Relaxed surfaces of SiSn6O8 (F-43m)

Miller indices refer to the conventional cell with roughly a = 10.4 Å. A slab's termination, or an adsorbate's site, needn't be the most stable one. Unless it was free, the lattice is the bulk crystal's, which may come from another functional.

A (110) slab (24 O, 3 Si and 18 Sn atoms), relaxed in r2SCAN with the first 19 atoms held:
45
Lattice="7.3239 0 0 0 10.3576 0 0 0 25.1355" pbc="T T F"
Sn 1.766 0 10.672
Sn 5.558 0 10.672
Sn 1.896 5.179 10.802
Sn 5.428 5.179 10.802
O 3.662 4.105 11.05
O 0 1.636 11.219
Si 0 2.589 12.568
Sn 3.662 2.682 12.568
O 1.348 3.543 12.568
O 5.975 3.543 12.568
O 2.144 6.252 12.568
O 5.18 6.252 12.568
Sn 3.662 7.676 12.568
O 0 1.636 13.916
O 3.662 4.105 14.086
Sn 1.896 5.179 14.334
Sn 5.428 5.179 14.334
Sn 1.766 0 14.464
Sn 5.558 0 14.464
Sn 1.887 9.855 7.275
Sn 5.437 9.855 7.275
O 3.662 7.282 7.451
O 0 8.991 7.509
O 1.46 0.946 8.817
O 5.864 0.946 8.817
Si 3.662 7.757 8.934
Sn 0 2.4 9.024
O 2.304 8.752 9.133
O 5.02 8.752 9.133
Sn 0 7.705 9.152
O 3.662 6.76 10.261
O 0 9.254 10.545
O 0 9.254 14.591
O 3.662 6.76 14.874
Sn 0 7.705 15.983
O 2.304 8.752 16.002
O 5.02 8.752 16.002
Sn 0 2.4 16.112
Si 3.662 7.757 16.202
O 1.46 0.946 16.318
O 5.864 0.946 16.318
O 0 8.991 17.627
O 3.662 7.282 17.684
Sn 1.887 9.855 17.86
Sn 5.437 9.855 17.86

A (331) slab (40 O, 5 Si and 30 Sn atoms), relaxed in r2SCAN with the first 30 atoms held:
75
Lattice="7.3239 0 0 3.662 15.9621 0 0 0 27.6288" pbc="T T F"
O 5.975 5.969 11.61
O 8.672 5.969 11.61
Si 7.324 5.041 11.829
Sn 3.662 5.13 11.808
Sn 5.558 13.037 11.892
Sn 9.09 13.037 11.892
O 7.324 12.049 12.38
O 3.662 6.864 12.959
Sn 1.896 7.966 12.954
Sn 5.428 7.966 12.954
Sn 7.324 15.872 13.038
O 3.662 9.684 13.111
O 7.324 4.422 13.36
O 5.806 14.487 13.365
O 8.842 14.487 13.365
O 5.01 11.85 13.986
O 9.637 11.85 13.986
Si 3.662 10.921 14.205
Sn 7.324 11.011 14.184
Sn 1.766 2.955 14.269
Sn 5.558 2.955 14.269
O 7.324 1.967 14.756
O 7.324 12.745 15.335
Sn 5.558 13.847 15.33
Sn 9.09 13.847 15.33
Sn 7.324 5.791 15.414
O 7.324 15.565 15.488
O 1.518 4.405 15.741
O 5.806 4.405 15.741
O 3.662 10.303 15.736
Sn 1.632 0.62 7.254
Sn 5.393 0.826 7.56
O 6.454 15.117 8.213
O 10.857 15.903 8.173
Sn 7.523 3.853 8.342
O 5.891 2.615 8.54
O 1.539 2.294 8.666
O 4.656 0.386 9.555
Sn 1.779 7.025 9.667
Sn 5.546 7.006 9.67
Si 6.996 15.355 9.716
O 3.659 6.211 9.96
Sn 3.638 15.32 10.193
O 2.051 0.109 10.472
Sn 5.365 2.34 10.614
O 7.286 3.981 10.571
O 7.368 14.148 10.74
Sn 1.699 2.196 10.808
O 5.13 8.595 10.921
Sn 3.652 10.085 10.855
O 7.099 1.274 10.955
O 2.159 8.602 10.952
O 4.854 1.94 16.034
O 2.212 1.685 16.071
Sn 5.315 8.664 16.318
Sn 0.244 0.828 16.5
Si 3.628 0.906 16.534
Sn 9.068 8.94 16.544
O 3.436 7.758 16.677
O 7.273 2.512 17.649
O 5.792 7.013 17.589
Sn 5.374 3.355 17.651
Sn 3.941 11.36 17.737
Sn 1.657 3.719 17.832
O 3.759 0.653 18.055
O 5.272 9.778 18.1
O 7.534 5.274 18.243
O 9.633 10.157 18.175
Sn 3.743 6.422 18.261
O 8.342 7.799 18.322
Si 7.071 6.764 18.615
O 3.611 7.955 19.712
Sn 9.153 9.043 19.904
O 6.489 7.224 20.047
Sn 5.375 8.988 20.177

A (111) slab (32 O, 4 Si and 24 Sn atoms), relaxed in r2SCAN with the first 18 atoms held:
60
Lattice="7.3239 0 0 0 12.6854 0 0 0 26.2399" pbc="T T F"
Sn 3.662 0.075 11.415
Sn 1.896 3.134 11.415
Sn 5.428 3.134 11.415
Sn 0 6.418 11.415
Sn 1.766 9.476 11.415
Sn 5.558 9.476 11.415
Si 0 0 11.468
Si 3.662 6.343 11.468
O 3.662 2.114 11.833
O 0 8.457 11.833
O 0 0 13.12
O 3.662 6.343 13.12
Sn 0 2.039 14.512
Sn 1.896 5.323 14.512
Sn 5.428 5.323 14.512
Sn 3.662 8.382 14.512
Sn 1.766 11.666 14.512
Sn 5.558 11.666 14.512
O 0 8.411 7.394
Sn 0 10.303 8.345
Sn 1.651 7.467 8.375
Sn 5.673 7.467 8.375
Sn 1.782 1.042 8.685
Sn 5.542 1.042 8.685
Sn 3.662 4.343 8.687
O 3.662 0.413 9.324
O 2.164 2.99 9.347
O 5.16 2.99 9.347
O 0 6.608 9.382
O 1.558 9.33 9.365
O 5.766 9.33 9.365
O 1.324 0.803 10.849
O 6 0.803 10.849
O 3.662 4.78 10.864
O 2.294 7.086 10.985
O 5.03 7.086 10.985
O 0 11.149 10.955
O 1.506 0.887 15.348
O 5.818 0.887 15.348
O 0 10.902 15.302
O 3.662 4.619 15.404
O 2.127 7.204 15.35
O 5.197 7.204 15.35
O 2.319 11.358 16.729
O 5.005 11.358 16.729
O 3.662 9.026 16.754
O 0 2.677 16.924
Si 0 4.237 17.071
O 1.36 5.033 17.073
O 5.964 5.033 17.073
Sn 1.845 0.811 17.435
Sn 5.479 0.811 17.435
Sn 1.956 7.573 17.428
Sn 5.368 7.573 17.428
Sn 0 10.578 17.378
Si 3.662 10.597 17.421
Sn 3.662 4.387 17.504
O 3.662 6.442 17.831
O 0 12.606 17.794
O 3.662 10.6 18.963

A (210) slab (40 O, 5 Si and 30 Sn atoms), relaxed in r2SCAN with the first 27 atoms held:
75
Lattice="10.3576 0 0 -5.1788 11.5801 0 0 0 26.1027" pbc="T T F"
O 1.073 0.48 11.017
O 6.815 6.827 11.162
O 4.105 6.072 11.413
O 8.722 0.732 11.772
Sn 5.179 10.463 11.811
Sn 2.682 4.632 11.893
Sn 7.676 4.632 11.893
O -1.636 8.533 12.015
Sn 0 10.381 11.976
O 4.105 3.192 12.373
O 6.815 2.437 12.625
O 1.073 8.784 12.769
Sn 5.179 6.866 13.01
Si 7.768 1.158 13.051
Sn 0 7.031 13.093
O 6.252 5.112 13.333
O 1.636 11.459 13.478
O -1.073 10.704 13.729
Sn 5.179 3.515 14.127
O 3.543 5.364 14.088
Sn -2.497 9.264 14.209
Sn 2.497 9.264 14.209
O 8.722 1.584 14.331
Sn 0 3.433 14.292
O -1.073 7.824 14.689
O 1.636 7.069 14.941
O 1.073 1.836 15.085
Sn 0.462 1.441 7.198
O 2.232 2.534 7.434
O 0.052 6.897 7.385
Sn 2.154 6.806 7.876
O -3.823 11.382 8.178
Sn -0.172 8.74 8.472
Sn 5.593 9.533 8.513
O 1.702 4.888 8.597
Si 2.543 3.481 8.697
O -0.671 1.719 9.073
O 4.062 3.861 9.169
Sn -0.404 5.777 9.162
O -1.722 7.721 9.451
Sn 8.146 0.389 9.615
Sn 5.215 5.766 9.599
O 1.038 7.382 9.612
Sn 2.668 0.333 9.73
O 4.229 10.339 9.893
O 2.056 2.56 9.973
O -3.577 9.381 10.332
O 6.301 4.196 10.441
Sn 5.211 2.445 10.692
Si -2.618 8.11 10.764
Sn 0.15 2.365 10.907
Sn 0.066 -0.001 15.24
Si 2.546 5.783 15.333
Sn 0.012 11.499 15.334
O 1.087 9.739 15.667
O 1.543 4.573 15.798
O -1.048 3.661 16.136
Sn 7.884 2.146 16.309
O -1.55 10.048 16.29
Sn -0.065 8.191 16.476
O 3.492 6.182 16.638
Sn 2.66 2.015 16.709
O 9.254 0.728 16.888
O -3.719 11.521 16.946
O 4.852 9.116 17.05
Sn 6.525 8.015 17.379
Sn 0.278 4.413 17.56
Sn 5.036 5.209 17.642
Si -2.367 10.719 17.581
O 1.071 2.522 17.999
Sn 3.399 8.145 18.01
O 3.571 0.42 18.137
Sn 0.15 0.68 18.55
O -2.927 9.495 18.477
O 5.056 6.963 18.686
